Relaxed surfaces of Si42P6Zn6Cd (P-31m)

Miller indices refer to the conventional cell with roughly a = 6.7 Å, c = 30.2 Å. A slab's termination, or an adsorbate's site, needn't be the most stable one. Unless it was free, the lattice is the bulk crystal's, which may come from another functional.

A (0001) slab (2 Cd, 12 P, 84 Si and 12 Zn atoms), relaxed in r2SCAN+rVV10:
110
Lattice="6.7295 0 0 0 11.6558 0 0 0 44.4371" pbc="T T F"
Cd 0.003 0 7.094
Zn 0.001 0 9.876
Zn 3.364 1.941 9.98
Zn 0.006 3.884 9.982
Zn 3.37 5.828 9.981
Zn 0.006 7.772 9.982
Zn 3.364 9.715 9.98
P 4.488 0 10.181
P 1.123 1.94 10.187
P 4.49 3.883 10.168
P 1.125 5.828 10.174
P 4.49 7.773 10.168
P 1.123 9.716 10.187
Si 4.489 3.884 12.446
Si 1.124 5.828 12.45
Si 4.489 7.772 12.446
Si 4.491 0 12.454
Si 1.123 1.94 12.458
Si 1.123 9.716 12.458
Si 2.247 0 13.239
Si 5.609 1.943 13.237
Si 2.246 3.885 13.233
Si 5.609 5.828 13.231
Si 2.246 7.771 13.233
Si 5.609 9.713 13.237
Si 2.245 0 15.591
Si 5.609 1.943 15.59
Si 2.246 3.886 15.587
Si 5.609 5.828 15.586
Si 2.246 7.77 15.587
Si 5.609 9.713 15.59
Si 0.001 0 16.358
Si 3.366 1.943 16.358
Si 0.002 3.886 16.355
Si 3.366 5.828 16.358
Si 0.002 7.77 16.355
Si 3.366 9.712 16.358
Si 0 0 18.713
Si 3.365 1.943 18.712
Si 0.001 3.886 18.71
Si 3.366 5.828 18.712
Si 0.001 7.77 18.71
Si 3.365 9.713 18.712
Si 4.486 0 19.48
Si 1.122 1.943 19.48
Si 4.487 3.885 19.48
Si 1.123 5.828 19.48
Si 4.487 7.77 19.48
Si 1.122 9.713 19.48
Si 4.486 0 21.834
Si 1.121 1.943 21.835
Si 4.487 3.885 21.834
Si 1.122 5.828 21.835
Si 4.487 7.77 21.834
Si 1.121 9.713 21.835
Si 2.243 0 22.602
Si 5.607 1.942 22.603
Si 2.243 3.885 22.603
Si 5.608 5.828 22.603
Si 2.243 7.771 22.603
Si 5.607 9.713 22.603
Si 2.242 0 24.957
Si 5.607 1.942 24.957
Si 2.243 3.885 24.957
Si 5.608 5.828 24.957
Si 2.243 7.771 24.957
Si 5.607 9.713 24.957
Si 6.728 0 25.725
Si 3.364 1.942 25.727
Si 0 3.885 25.725
Si 3.365 5.828 25.724
Si 0 7.771 25.725
Si 3.364 9.714 25.727
Si 6.728 0 28.079
Si 3.363 1.942 28.082
Si 6.728 3.885 28.079
Si 3.364 5.828 28.079
Si 6.728 7.771 28.079
Si 3.363 9.714 28.082
Si 1.119 1.942 28.85
Si 4.485 3.885 28.847
Si 1.12 5.828 28.846
Si 4.485 7.771 28.847
Si 1.119 9.714 28.85
Si 4.486 0 28.851
Si 4.485 0 31.206
Si 1.119 1.943 31.204
Si 4.485 3.885 31.201
Si 1.117 5.828 31.198
Si 4.485 7.771 31.201
Si 1.119 9.713 31.204
Si 2.241 0 31.987
Si 5.605 1.944 31.991
Si 2.241 3.888 31.979
Si 5.603 5.828 31.983
Si 2.241 7.768 31.979
Si 5.605 9.712 31.991
P 2.24 0 34.263
P 5.604 1.945 34.269
P 2.242 3.888 34.251
P 5.606 5.828 34.256
P 2.242 7.768 34.251
P 5.604 9.711 34.269
Zn 6.725 0 34.456
Zn 3.359 1.944 34.455
Zn 0.001 3.887 34.458
Zn 0.001 7.769 34.458
Zn 3.359 9.712 34.455
Zn 3.364 5.828 34.561
Cd 3.362 5.828 37.343

A (11-22) slab (4 Cd, 24 P, 168 Si and 24 Zn atoms), relaxed in r2SCAN+rVV10 with the first 83 atoms held:
220
Lattice="11.6558 0 0 0 30.8012 0 0 0 27.2043" pbc="T T F"
P 1.944 12.976 11.312
P 5.828 12.976 11.314
P 9.712 12.976 11.312
Si 0 7.452 11.4
Si 3.886 7.452 11.4
Si 7.77 7.452 11.4
Si 1.943 21.515 11.699
Si 5.828 21.515 11.7
Si 9.713 21.515 11.699
Si 1.943 10.757 11.809
Si 5.828 10.757 11.809
Si 9.713 10.757 11.809
Cd 0 16.136 11.754
Si 0 24.819 12.108
Si 3.886 24.819 12.109
Si 7.77 24.819 12.109
P 1.944 19.295 12.197
P 5.828 19.295 12.195
P 9.712 19.295 12.197
Zn 0 13.503 12.344
Zn 3.885 13.428 12.361
Zn 7.771 13.428 12.361
Si 1.943 28.113 12.521
Si 5.828 28.113 12.521
Si 9.713 28.113 12.521
Si 0 22.522 12.623
Si 3.885 22.522 12.623
Si 7.771 22.522 12.623
Si 0 0.605 12.933
Si 3.885 0.605 12.933
Si 7.771 0.605 12.933
Si 1.943 25.815 13.035
Si 5.828 25.816 13.035
Si 9.713 25.815 13.035
Si 1.943 3.898 13.345
Si 5.828 3.898 13.345
Si 9.713 3.898 13.345
Si 0 29.108 13.447
Si 3.885 29.108 13.447
Si 7.771 29.108 13.447
Si 0 7.191 13.757
Si 3.885 7.192 13.757
Si 7.771 7.192 13.757
Si 1.943 1.6 13.859
Si 5.828 1.6 13.859
Si 9.713 1.6 13.859
Si 1.943 10.484 14.169
Si 5.828 10.484 14.169
Si 9.713 10.484 14.169
Si 0 4.893 14.271
Si 3.885 4.894 14.271
Si 7.771 4.894 14.271
Zn 5.828 19.504 14.448
Zn 1.943 19.579 14.432
Zn 9.713 19.579 14.432
P 0 13.712 14.597
P 3.884 13.711 14.595
P 7.771 13.711 14.595
Si 1.942 8.187 14.683
Si 5.828 8.187 14.684
Si 9.714 8.187 14.683
Cd 5.828 16.871 15.038
Si 0 22.25 14.983
Si 3.885 22.25 14.983
Si 7.77 22.25 14.983
Si 0 11.492 15.093
Si 3.885 11.492 15.093
Si 7.77 11.492 15.093
Si 1.942 25.555 15.393
Si 5.828 25.554 15.392
Si 9.714 25.555 15.393
P 0 20.03 15.479
P 3.884 20.031 15.48
P 7.771 20.031 15.48
Zn 1.943 14.163 15.644
Zn 5.828 14.238 15.627
Zn 9.713 14.163 15.644
Si 0 28.848 15.804
Si 3.885 28.848 15.804
Si 7.771 28.848 15.804
Si 1.943 23.257 15.907
Si 5.828 23.257 15.907
Si 9.713 23.257 15.907
Si 1.944 1.012 7.417
Si 5.828 1.034 7.392
Si 9.712 1.012 7.417
P 3.678 11.483 7.585
P 7.978 11.483 7.585
Si 0 2.297 7.655
Si 3.88 2.313 7.661
Si 7.776 2.313 7.661
P 0 11.602 7.802
Si 0 4.577 7.886
Si 3.885 4.595 7.887
Si 7.771 4.595 7.887
Si 1.936 5.887 7.986
Si 5.828 5.896 7.986
Si 9.719 5.887 7.986
Zn 5.828 11.815 8.143
Si 0 21.039 8.086
Zn 2.023 18.164 8.338
Zn 9.632 18.164 8.338
Si 1.918 8.156 8.4
Si 5.828 8.174 8.379
Si 9.738 8.156 8.4
Si 5.828 24.205 8.504
Si 3.861 9.51 8.619
Si 7.794 9.51 8.619
Si 0 9.561 8.641
Si 3.94 20.861 8.55
Si 7.716 20.861 8.55
Zn 5.828 17.021 8.738
P 4.106 18.588 8.758
P 7.55 18.588 8.758
P 0 18.791 8.781
Si 0 27.539 8.941
Zn 1.913 12.164 9.043
Zn 9.743 12.164 9.043
Cd 5.828 14.525 9.297
Si 1.901 21.782 9.331
Si 9.755 21.782 9.331
Si 5.828 21.979 9.349
Si 1.96 24.105 9.349
Si 9.695 24.105 9.349
Si 1.942 0.042 9.621
Si 9.714 0.042 9.621
Si 5.828 0.105 9.607
Si 4.01 25.123 9.735
Si 7.646 25.123 9.735
Si 0 25.301 9.749
Si 3.848 27.447 9.677
Si 7.808 27.447 9.677
Si 0 3.283 10.066
Si 3.883 3.287 10.066
Si 7.773 3.287 10.066
Si 1.822 28.498 10.133
Si 9.834 28.498 10.133
Si 5.828 28.573 10.127
Si 1.941 6.546 10.426
Si 5.828 6.545 10.424
Si 9.715 6.546 10.426
Si 0 0.949 10.617
Si 3.875 0.953 10.622
Si 7.781 0.953 10.622
Si 1.941 4.219 11.02
Si 5.828 4.218 11.02
Si 9.715 4.219 11.02
Si 0 9.711 10.979
Si 3.884 9.72 10.955
Si 7.772 9.72 10.955
Zn 0 18.788 11.104
Zn 3.882 18.891 11.067
Zn 7.774 18.891 11.067
Si 1.945 1.347 16.136
Si 5.828 1.344 16.137
Si 9.71 1.347 16.136
Si 0 26.459 16.38
Si 3.888 26.464 16.369
Si 7.768 26.464 16.369
Si 0 4.551 16.589
Si 3.891 4.57 16.595
Si 7.765 4.57 16.595
Si 1.943 29.887 16.657
Si 5.828 29.885 16.664
Si 9.713 29.887 16.657
Si 0 2.226 17.112
Si 3.888 2.238 17.111
Si 7.768 2.238 17.111
Si 1.961 7.755 17.078
Si 5.828 7.822 17.08
Si 9.695 7.755 17.078
Si 0 11.246 17.445
Si 0 8.914 17.504
Si 3.701 11.17 17.453
Si 7.955 11.17 17.453
Si 1.937 5.416 17.612
Si 9.719 5.416 17.612
Si 5.828 5.462 17.611
Cd 0 18.617 17.596
Si 3.865 8.855 17.819
Si 7.791 8.855 17.819
Zn 3.903 20.894 17.774
Zn 7.753 20.894 17.774
Si 5.828 11.985 17.924
P 1.679 14.505 17.925
P 9.977 14.505 17.925
P 5.828 14.208 18.018
Zn 0 16.113 18.168
Si 1.971 23.593 18.218
Si 5.828 23.559 18.208
Si 9.685 23.593 18.218
Zn 3.759 14.803 18.39
Zn 7.897 14.803 18.39
Si 0 24.973 18.404
Si 3.905 24.995 18.392
Si 7.75 24.995 18.392
Si 1.847 12.224 18.599
Si 9.809 12.224 18.599
Zn 0 21.313 18.838
P 5.828 21.472 18.992
Si 1.944 30.304 18.984
Si 5.828 30.313 18.987
Si 9.712 30.304 18.984
Si 0 0.849 19.229
Si 3.885 0.858 19.229
Si 7.771 0.858 19.229
Si 0 27.128 19.232
Si 3.887 27.136 19.249
Si 7.768 27.136 19.249
P 2.174 21.618 19.274
P 9.482 21.618 19.274
Si 0 3.128 19.533
Si 3.887 3.138 19.532
Si 7.769 3.138 19.532
Si 1.94 4.428 19.807
Si 5.828 4.441 19.797
Si 9.716 4.428 19.807
Si 1.94 28.146 19.972
Si 9.715 28.146 19.972
Si 5.828 28.155 19.972

A (0001) slab (1 Cd, 6 P, 42 Si and 6 Zn atoms), relaxed in r2SCAN+rVV10 with the first 36 atoms held:
55
Lattice="6.7295 0 0 -3.3647 5.8279 0 0 0 41.7391" pbc="T T F"
Si 4.486 0 12.451
Si 1.122 1.943 12.451
Si -2.243 3.885 12.451
Si 2.243 0 13.232
Si -1.122 1.943 13.232
Si 2.243 3.885 13.232
Si 2.243 0 15.586
Si -1.121 1.942 15.586
Si 2.243 3.886 15.586
Si 0 0 16.356
Si 3.365 1.943 16.355
Si 0 3.885 16.355
Si 0 0 18.711
Si 3.365 1.943 18.71
Si 0 3.885 18.71
Si 4.486 0 19.479
Si 1.122 1.943 19.479
Si -2.243 3.885 19.479
Si 4.486 0 21.834
Si 1.122 1.943 21.834
Si -2.243 3.885 21.834
Si 2.243 0 22.603
Si -1.122 1.943 22.603
Si 2.243 3.885 22.603
Si 2.243 0 24.958
Si -1.122 1.943 24.958
Si 2.243 3.885 24.958
Si 0 0 25.726
Si 3.365 1.943 25.727
Si 0 3.885 25.727
Si 0 0 28.081
Si 3.365 1.943 28.082
Si 0 3.885 28.082
Si 4.487 0 28.851
Si 1.121 1.942 28.851
Si -2.243 3.886 28.851
Cd 0 0 7.089
Zn 0 0 9.875
Zn 3.365 1.943 9.975
Zn 0 3.885 9.975
P 4.487 0 10.177
P 1.121 1.942 10.177
P -2.243 3.885 10.177
Si 4.488 0 31.204
Si 1.121 1.942 31.204
Si -2.244 3.886 31.204
Si 2.244 0 31.99
Si -1.122 1.944 31.99
Si 2.242 3.884 31.99
P 2.243 0 34.266
P -1.122 1.943 34.266
P 2.243 3.885 34.266
Zn 0 0 34.459
Zn 3.365 1.943 34.457
Zn 0 3.885 34.457

A (10-11) slab (4 Cd, 24 P, 168 Si and 24 Zn atoms), relaxed in r2SCAN+rVV10 with the first 82 atoms held:
220
Lattice="13.4589 0 0 3.3647 30.6169 0 0 0 25.8457" pbc="T T F"
Si 3.365 3.907 10.881
Si 10.094 3.907 10.881
Si 1.121 4.662 11.028
Si 7.851 4.662 11.028
Si 3.365 24.955 11.004
Si 10.094 24.955 11.004
Zn 6.729 15.999 11.247
Zn 13.459 15.999 11.247
Si 7.851 25.709 11.151
Si 14.58 25.709 11.151
P 4.487 16.207 11.288
P 11.216 16.207 11.288
Si 1.122 6.973 11.475
Si 7.851 6.973 11.475
Si 5.608 7.74 11.624
Si 12.337 7.74 11.624
Si 7.851 28.021 11.599
Si 14.58 28.021 11.599
Si 4.486 18.439 11.72
Si 11.216 18.439 11.72
Si 5.608 28.776 11.745
Si 12.337 28.776 11.745
Si 2.243 19.207 11.869
Si 8.973 19.207 11.869
P 5.607 9.973 12.056
P 12.337 9.973 12.056
Zn 3.365 10.181 12.097
Zn 10.094 10.181 12.097
Si 2.243 0.471 12.193
Si 8.973 0.471 12.193
Si 6.729 1.225 12.34
Si 13.459 1.225 12.34
Si 8.973 21.518 12.316
Si 15.702 21.518 12.316
Si 6.729 22.272 12.463
Si 13.459 22.272 12.463
Si 6.729 3.536 12.788
Si 13.459 3.536 12.788
Si 4.487 4.292 12.934
Si 11.216 4.292 12.934
Si 6.729 24.584 12.911
Si 13.459 24.584 12.911
Si 4.486 25.339 13.058
Si 11.216 25.339 13.058
Zn 3.365 15.629 13.154
Zn 10.094 15.629 13.154
P 7.852 15.837 13.193
P 14.581 15.837 13.193
Si 4.486 6.603 13.383
Si 11.216 6.603 13.383
Si 2.243 7.37 13.531
Si 8.973 7.37 13.531
Si 4.486 27.651 13.506
Si 11.216 27.651 13.506
Si 7.851 18.07 13.627
Si 14.58 18.07 13.627
Si 8.973 28.406 13.652
Si 15.702 28.406 13.652
Si 5.608 18.837 13.776
Si 12.337 18.837 13.776
P 2.244 9.603 13.964
P 8.974 9.603 13.964
Zn 6.729 9.886 14.019
Zn 13.459 9.886 14.019
Si 5.608 0.101 14.101
Si 12.337 0.101 14.101
Si 3.365 0.856 14.247
Si 10.094 0.856 14.247
Si 5.608 21.148 14.224
Si 12.338 21.148 14.224
Si 3.365 21.903 14.37
Si 10.094 21.903 14.37
Cd 6.729 12.535 14.533
Cd 13.459 12.535 14.533
Si 3.365 3.168 14.695
Si 10.094 3.168 14.695
Si 1.121 3.922 14.841
Si 7.851 3.922 14.841
Si 3.365 24.215 14.818
Si 10.094 24.215 14.818
Si 7.851 24.969 14.965
Si 14.581 24.969 14.965
P 4.18 17.213 7.105
P 10.909 17.213 7.105
Si 3.117 24.803 7.395
Si 9.847 24.803 7.395
Si 8.039 28.694 7.645
Si 14.768 28.694 7.645
P 6.045 10.218 7.715
P 12.775 10.218 7.715
Si 1.08 6.599 7.752
Si 7.809 6.599 7.752
Si 8.862 20.235 7.824
Si 15.592 20.235 7.824
Zn 6.217 16.903 7.928
Zn 12.946 16.903 7.928
Si 8.214 26.342 7.983
Si 14.943 26.342 7.983
Si 2.526 1.221 8.224
Si 9.255 1.221 8.224
Si 6.035 8.051 8.175
Si 12.765 8.051 8.175
Si 4.101 19.105 8.241
Si 10.831 19.105 8.241
Si 9.061 22.613 8.468
Si 15.791 22.613 8.468
Si 6.007 29.487 8.511
Si 12.736 29.487 8.511
Zn 4.002 10.508 8.612
Zn 10.732 10.508 8.612
Si 0.491 2.121 8.938
Si 7.221 2.121 8.938
Si 6.889 4.508 8.87
Si 13.618 4.508 8.87
Cd 3.782 13.445 8.863
Cd 10.511 13.445 8.863
Zn 3.474 16.3 9.185
Zn 10.204 16.3 9.185
Si 6.942 23.108 9.167
Si 13.671 23.108 9.167
Si 6.524 25.341 9.162
Si 13.253 25.341 9.162
Si 4.279 25.987 9.159
Si 11.009 25.987 9.159
Si 4.665 4.949 9.321
Si 11.394 4.949 9.321
P 7.908 16.68 9.354
P 14.638 16.68 9.354
Si 4.429 7.196 9.603
Si 11.159 7.196 9.603
Si 2.165 7.834 9.599
Si 8.894 7.834 9.599
Si 7.967 18.948 9.734
Si 14.697 18.948 9.734
Si 4.389 28.308 9.683
Si 11.119 28.308 9.683
Si 8.936 29.19 9.801
Si 15.665 29.19 9.801
Si 5.657 19.557 9.943
Si 12.386 19.557 9.943
P 2.269 10.101 9.998
P 8.999 10.101 9.998
Zn 6.679 10.336 10.007
Zn 13.408 10.336 10.007
Si 5.633 0.913 10.261
Si 12.363 0.913 10.261
Si 3.363 1.606 10.426
Si 10.092 1.606 10.426
Si 5.529 21.833 10.446
Si 12.259 21.833 10.446
Si 3.329 22.673 10.6
Si 10.059 22.673 10.6
Zn 6.806 15.206 15.205
Zn 13.535 15.206 15.205
P 4.49 15.526 15.162
P 11.219 15.526 15.162
Si 1.12 6.217 15.251
Si 7.85 6.217 15.251
Si 5.596 6.974 15.434
Si 12.325 6.974 15.434
Si 7.848 27.262 15.396
Si 14.577 27.262 15.396
Si 4.494 17.774 15.581
Si 11.223 17.774 15.581
Si 5.583 27.935 15.582
Si 12.313 27.935 15.582
Si 2.264 18.617 15.712
Si 8.993 18.617 15.712
P 5.459 9.226 15.862
P 12.188 9.226 15.862
Si 5.65 30.273 16.028
Si 12.379 30.273 16.028
Si 0.104 0.529 16.153
Si 6.834 0.529 16.153
Zn 3.12 9.102 16.163
Zn 9.85 9.102 16.163
Si 2.334 20.952 16.206
Si 9.063 20.952 16.206
Si 6.86 21.748 16.193
Si 13.59 21.748 16.193
Si 6.878 2.842 16.648
Si 13.607 2.842 16.648
Si 4.695 3.677 16.625
Si 11.425 3.677 16.625
Zn 2.808 15.346 16.611
Zn 9.538 15.346 16.611
Si 6.858 23.967 16.823
Si 13.587 23.967 16.823
Si 4.531 24.276 16.888
Si 11.261 24.276 16.888
Si 4.054 26.619 16.889
Si 10.783 26.619 16.889
Si 7.381 17.566 17.074
Si 14.111 17.566 17.074
Si 4.689 5.887 17.304
Si 11.419 5.887 17.304
Si 2.368 6.23 17.26
Si 9.097 6.23 17.26
Si 8.618 29.884 17.3
Si 15.347 29.884 17.3
Zn 6.989 8.736 17.422
Zn 13.718 8.736 17.422
Si 5.202 20.665 17.358
Si 11.931 20.665 17.358
P 7.496 15.405 17.481
P 14.226 15.405 17.481
Si 8.735 27.542 17.586
Si 15.464 27.542 17.586
Si 3.185 2.415 17.809
Si 9.915 2.415 17.809
Si 5.289 18.332 17.768
Si 12.019 18.332 17.768
Si 3.553 22.172 17.918
Si 10.282 22.172 17.918
Si 1.569 4.016 18.139
Si 8.298 4.016 18.139
Si 3.235 0.084 18.17
Si 9.964 0.084 18.17
P 2.271 8.292 18.22
P 9 8.292 18.22

A (10-11) slab (4 Cd, 24 P, 168 Si and 24 Zn atoms), relaxed in r2SCAN+rVV10 with the first 82 atoms held:
220
Lattice="13.4589 0 0 3.3647 30.6169 0 0 0 25.8457" pbc="T T F"
Si 3.365 3.907 10.881
Si 10.094 3.907 10.881
Si 1.121 4.662 11.028
Si 7.851 4.662 11.028
Si 3.365 24.955 11.004
Si 10.094 24.955 11.004
Zn 6.729 15.999 11.247
Zn 13.459 15.999 11.247
Si 7.851 25.709 11.151
Si 14.58 25.709 11.151
P 4.487 16.207 11.288
P 11.216 16.207 11.288
Si 1.122 6.973 11.475
Si 7.851 6.973 11.475
Si 5.608 7.74 11.624
Si 12.337 7.74 11.624
Si 7.851 28.021 11.599
Si 14.58 28.021 11.599
Si 4.486 18.439 11.72
Si 11.216 18.439 11.72
Si 5.608 28.776 11.745
Si 12.337 28.776 11.745
Si 2.243 19.207 11.869
Si 8.973 19.207 11.869
P 5.607 9.973 12.056
P 12.337 9.973 12.056
Zn 3.365 10.181 12.097
Zn 10.094 10.181 12.097
Si 2.243 0.471 12.193
Si 8.973 0.471 12.193
Si 6.729 1.225 12.34
Si 13.459 1.225 12.34
Si 8.973 21.518 12.316
Si 15.702 21.518 12.316
Si 6.729 22.272 12.463
Si 13.459 22.272 12.463
Si 6.729 3.536 12.788
Si 13.459 3.536 12.788
Si 4.487 4.292 12.934
Si 11.216 4.292 12.934
Si 6.729 24.584 12.911
Si 13.459 24.584 12.911
Si 4.486 25.339 13.058
Si 11.216 25.339 13.058
Zn 3.365 15.629 13.154
Zn 10.094 15.629 13.154
P 7.852 15.837 13.193
P 14.581 15.837 13.193
Si 4.486 6.603 13.383
Si 11.216 6.603 13.383
Si 2.243 7.37 13.531
Si 8.973 7.37 13.531
Si 4.486 27.651 13.506
Si 11.216 27.651 13.506
Si 7.851 18.07 13.627
Si 14.58 18.07 13.627
Si 8.973 28.406 13.652
Si 15.702 28.406 13.652
Si 5.608 18.837 13.776
Si 12.337 18.837 13.776
P 2.244 9.603 13.964
P 8.974 9.603 13.964
Zn 6.729 9.886 14.019
Zn 13.459 9.886 14.019
Si 5.608 0.101 14.101
Si 12.337 0.101 14.101
Si 3.365 0.856 14.247
Si 10.094 0.856 14.247
Si 5.608 21.148 14.224
Si 12.338 21.148 14.224
Si 3.365 21.903 14.37
Si 10.094 21.903 14.37
Cd 6.729 12.535 14.533
Cd 13.459 12.535 14.533
Si 3.365 3.168 14.695
Si 10.094 3.168 14.695
Si 1.121 3.922 14.841
Si 7.851 3.922 14.841
Si 3.365 24.215 14.818
Si 10.094 24.215 14.818
Si 7.851 24.969 14.965
Si 14.581 24.969 14.965
P 4.184 17.211 7.104
P 10.913 17.211 7.104
Si 3.109 24.803 7.405
Si 9.838 24.803 7.405
P 6.044 10.215 7.722
P 12.773 10.215 7.722
Si 8.03 28.697 7.653
Si 14.76 28.697 7.653
Si 1.071 6.593 7.771
Si 7.8 6.593 7.771
Si 8.858 20.231 7.819
Si 15.587 20.231 7.819
Zn 6.22 16.901 7.928
Zn 12.949 16.901 7.928
Si 8.207 26.343 7.987
Si 14.936 26.343 7.987
Si 2.515 1.228 8.24
Si 9.245 1.228 8.24
Si 6.03 8.048 8.189
Si 12.759 8.048 8.189
Si 4.099 19.104 8.239
Si 10.829 19.104 8.239
Si 9.061 22.607 8.471
Si 15.791 22.607 8.471
Si 5.999 29.493 8.514
Si 12.728 29.493 8.514
Zn 4.001 10.514 8.615
Zn 10.73 10.514 8.615
Si 0.477 2.137 8.934
Si 7.207 2.137 8.934
Si 6.858 4.518 8.887
Si 13.587 4.518 8.887
Cd 3.813 13.453 8.855
Cd 10.543 13.453 8.855
Si 4.598 4.926 9.237
Si 11.328 4.926 9.237
Zn 3.474 16.3 9.183
Zn 10.203 16.3 9.183
Si 6.938 23.102 9.158
Si 13.667 23.102 9.158
Si 6.523 25.336 9.166
Si 13.252 25.336 9.166
Si 4.281 25.986 9.159
Si 11.011 25.986 9.159
P 7.909 16.683 9.356
P 14.639 16.683 9.356
Si 4.425 7.17 9.606
Si 11.154 7.17 9.606
Si 2.17 7.837 9.602
Si 8.899 7.837 9.602
Si 7.966 18.951 9.734
Si 14.695 18.951 9.734
Si 4.388 28.305 9.686
Si 11.117 28.305 9.686
Si 8.936 29.192 9.803
Si 15.666 29.192 9.803
Si 5.653 19.557 9.944
Si 12.383 19.557 9.944
P 2.27 10.104 10.002
P 9 10.104 10.002
Zn 6.682 10.34 10.011
Zn 13.412 10.34 10.011
Si 5.633 0.914 10.26
Si 12.362 0.914 10.26
Si 3.365 1.608 10.433
Si 10.094 1.608 10.433
Si 5.531 21.832 10.451
Si 12.26 21.832 10.451
Si 3.331 22.672 10.601
Si 10.061 22.672 10.601
Zn 6.804 15.202 15.203
Zn 13.534 15.202 15.203
P 4.489 15.526 15.162
P 11.219 15.526 15.162
Si 1.121 6.215 15.253
Si 7.85 6.215 15.253
Si 5.597 6.977 15.434
Si 12.327 6.977 15.434
Si 7.847 27.261 15.399
Si 14.576 27.261 15.399
Si 4.492 17.774 15.581
Si 11.221 17.774 15.581
Si 5.583 27.939 15.583
Si 12.312 27.939 15.583
Si 2.262 18.616 15.712
Si 8.991 18.616 15.712
P 5.46 9.228 15.865
P 12.19 9.228 15.865
Si 5.651 30.276 16.032
Si 12.381 30.276 16.032
Si 0.104 0.534 16.153
Si 6.834 0.534 16.153
Zn 3.119 9.099 16.162
Zn 9.848 9.099 16.162
Si 2.341 20.95 16.21
Si 9.07 20.95 16.21
Si 6.856 21.715 16.201
Si 13.585 21.715 16.201
Si 4.696 3.662 16.628
Si 11.425 3.662 16.628
Zn 2.808 15.344 16.61
Zn 9.537 15.344 16.61
Si 6.878 2.846 16.65
Si 13.608 2.846 16.65
Si 6.799 23.947 16.763
Si 13.529 23.947 16.763
Si 4.488 24.282 16.909
Si 11.217 24.282 16.909
Si 4.049 26.635 16.894
Si 10.778 26.635 16.894
Si 7.379 17.564 17.075
Si 14.109 17.564 17.075
Si 4.663 5.874 17.274
Si 11.393 5.874 17.274
Si 2.345 6.22 17.274
Si 9.075 6.22 17.274
Si 8.615 29.902 17.31
Si 15.344 29.902 17.31
Zn 6.999 8.75 17.419
Zn 13.729 8.75 17.419
Si 5.185 20.659 17.372
Si 11.915 20.659 17.372
P 7.495 15.403 17.481
P 14.225 15.403 17.481
Si 8.734 27.558 17.583
Si 15.463 27.558 17.583
Si 3.166 2.432 17.822
Si 9.896 2.432 17.822
Si 5.284 18.324 17.773
Si 12.014 18.324 17.773
Si 3.536 22.162 17.95
Si 10.265 22.162 17.95
Si 3.231 0.099 18.174
Si 9.96 0.099 18.174
Si 1.541 4.016 18.178
Si 8.27 4.016 18.178
P 2.275 8.291 18.224
P 9.004 8.291 18.224

A (10-11) slab (2 Cd, 12 P, 84 Si and 12 Zn atoms), relaxed in r2SCAN+rVV10 with the first 39 atoms held:
110
Lattice="6.7295 0 0 3.3647 30.6169 0 0 0 25.4978" pbc="T T F"
Si 6.729 23.012 10.679
Cd 3.365 13.644 10.842
Si 6.729 4.277 11.004
Si 6.729 25.324 11.127
Si 4.486 5.032 11.15
Si 4.486 26.079 11.274
Zn 3.365 16.293 11.355
P 7.85 16.577 11.41
Si 4.486 7.343 11.599
Si 2.243 8.11 11.747
Si 4.486 28.391 11.722
Si 7.851 18.809 11.843
Si 8.973 29.145 11.868
Si 5.608 19.576 11.992
P 2.243 10.342 12.181
Zn 6.729 10.551 12.221
Si 5.608 0.84 12.317
Si 5.607 21.887 12.44
Si 3.365 1.595 12.463
Si 3.365 22.643 12.587
Si 3.365 3.907 12.911
Si 3.365 24.955 13.035
Si 1.121 4.662 13.058
Si 7.851 25.709 13.181
Zn 6.729 15.999 13.277
P 4.487 16.207 13.318
Si 1.122 6.973 13.506
Si 7.851 28.021 13.629
Si 5.608 7.74 13.655
Si 4.486 18.439 13.75
Si 5.608 28.776 13.776
Si 2.243 19.207 13.899
P 5.607 9.973 14.086
Zn 3.365 10.181 14.128
Si 2.243 0.471 14.224
Si 8.973 21.518 14.347
Si 6.729 1.225 14.37
Si 6.729 22.272 14.493
Si 6.729 3.536 14.818
P 7.534 17.635 7.231
Si 6.551 3.954 7.489
Si 6.49 25.284 7.529
Si 4.814 7.812 7.605
Si 4.755 29.188 7.753
P 2.603 10.746 7.887
Si 5.498 20.655 7.949
Si 4.909 5.477 8.023
Zn 2.845 17.317 8.046
Si 4.848 26.816 8.104
Si 2.723 8.576 8.295
Si 7.478 19.54 8.351
Si 3.243 2.175 8.507
Si 9.416 30.093 8.464
Si 5.587 1.849 8.561
Si 5.71 23.045 8.562
Zn 7.287 10.796 8.749
Si 3.255 4.391 9.186
Si 1.054 5.199 9.168
Zn 6.828 16.866 9.348
Si 3.594 23.534 9.27
Si 3.167 25.768 9.268
Si 7.666 26.449 9.305
P 4.528 17.085 9.478
Si 1.108 7.538 9.662
Si 5.603 8.39 9.789
Si 7.826 28.815 9.766
Si 4.603 19.349 9.857
Si 5.58 29.553 9.969
Si 2.298 19.951 10.068
P 5.611 10.648 10.208
Zn 3.29 10.91 10.153
Si 2.261 1.234 10.413
Si 6.753 1.96 10.627
Si 8.935 22.227 10.556
Si 4.524 4.334 14.944
Si 6.705 24.591 14.87
Si 4.468 25.32 15.084
Zn 3.425 15.763 15.344
P 7.84 15.903 15.287
Si 4.432 6.614 15.432
Si 4.513 27.618 15.53
Si 2.126 7.224 15.64
Si 7.855 18.157 15.717
Si 8.996 28.356 15.733
Si 5.632 19.016 15.836
P 2.183 9.493 16.019
Si 5.789 0.106 16.194
Si 3.559 0.792 16.228
Si 3.135 3.029 16.234
Zn 6.617 9.853 16.196
Si 5.677 21.352 16.331
Si 3.478 22.165 16.308
Cd 6.333 12.626 16.62
Zn 6.151 15.505 16.71
Si 1.018 3.526 16.936
Si 7.874 24.702 16.933
Si 3.49 24.379 16.993
Si 7.406 27.075 17.029
Si 5.992 7.058 17.133
Si 4.041 17.977 17.214
Si 5.246 30.357 17.393
Zn 3.869 9.262 17.451
Si 8.562 21.068 17.472
Si 1.233 5.926 17.55
P 4.116 15.799 17.6
Si 5.339 27.984 17.745
Si 8.67 18.737 17.886
Si 0.239 1.274 17.966
Si 6.917 22.593 18.005
P 5.905 8.946 18.276
